Relaxed point defects in Ta2Al4C5 (R-3m)

Each is one defect in a periodic cell, named by the atoms that it adds and removes. Nearby atoms may have rearranged, and its site needn't be the most stable one. Unless it was free, the lattice is the bulk crystal's, which may come from another functional.

One interstitial As atom (Al28AsC35Ta14), relaxed in r2SCAN with the lattice free:
78
Lattice="-8.1872 -2.8361 0 14.7369 -2.8361 0 24.5616 -4.7269 13.4819" pbc="T T T"
C -4.909 -2.83 0.046
C 1.634 -2.842 0.046
C 4.922 -2.842 0.046
C 6.546 -5.67 0.065
C -1.627 -2.834 0.065
C 8.19 -2.838 0.055
C 11.465 -2.847 0.065
Ta 0.017 -3.778 1.218
Ta 3.273 -3.78 1.221
Ta 6.541 -3.775 1.218
Ta 9.826 -3.798 1.218
Ta 13.103 -3.784 1.226
Ta 4.915 -0.954 1.221
Ta 1.646 -0.945 1.221
C 3.278 -1.893 2.647
C 1.637 -4.712 2.666
C 4.913 -4.731 2.686
C 8.207 -4.735 2.666
C 11.468 -4.73 2.686
C 14.739 -4.726 2.686
C 6.54 -1.905 2.666
Al 6.573 -5.66 3.474
Al 9.84 -5.699 3.499
Al 13.105 -5.699 3.474
Al 16.393 -5.651 3.499
Al 4.888 -2.836 3.499
Al 8.19 -2.838 3.47
Al 11.442 -2.828 3.474
C 6.586 -5.652 5.448
C 13.106 -5.714 5.448
C 8.19 -2.838 5.421
C 11.43 -2.821 5.448
C 9.867 -5.689 5.467
C 19.62 -5.701 5.467
C 16.37 -5.633 5.467
Al 4.913 -4.744 5.613
Al 11.479 -4.724 5.613
Al 14.729 -4.719 5.613
Al 16.319 -7.511 5.651
Al 21.272 -4.807 5.651
Al 8.267 -4.705 5.651
Al 18.015 -4.729 5.802
Al 13.101 -5.876 7.46
Al 6.728 -5.575 7.46
Al 26.028 -5.572 7.46
Al 9.88 -5.669 7.645
Al 19.631 -5.722 7.645
Al 22.927 -5.674 7.643
Al 16.347 -5.632 7.645
C 19.654 -7.669 8.036
C 16.313 -7.494 8.05
C 23.021 -7.544 8.05
C 21.261 -4.821 8.05
C 11.554 -4.676 8.036
C 14.65 -4.679 8.036
C 18.015 -4.729 8.031
As 27.84 -6.62 8.77
Al 22.928 -7.561 10.019
Al 18.015 -4.729 10.011
Al 21.293 -4.732 10.019
Al 24.56 -4.73 10.019
Al 26.126 -7.608 10.173
Al 29.553 -7.61 10.173
Al 19.653 -7.477 10.173
C 21.318 -8.494 10.944
C 24.536 -8.53 10.924
C 27.84 -8.543 10.944
C 16.409 -5.689 10.924
C 22.927 -5.674 10.918
C 26.174 -5.658 10.944
C 19.65 -5.64 10.924
Ta 29.463 -9.486 12.369
Ta 17.981 -6.618 12.367
Ta 21.323 -6.617 12.369
Ta 24.546 -6.592 12.369
Ta 27.84 -6.62 12.406
Ta 31.133 -6.592 12.367
Ta 34.404 -6.65 12.367
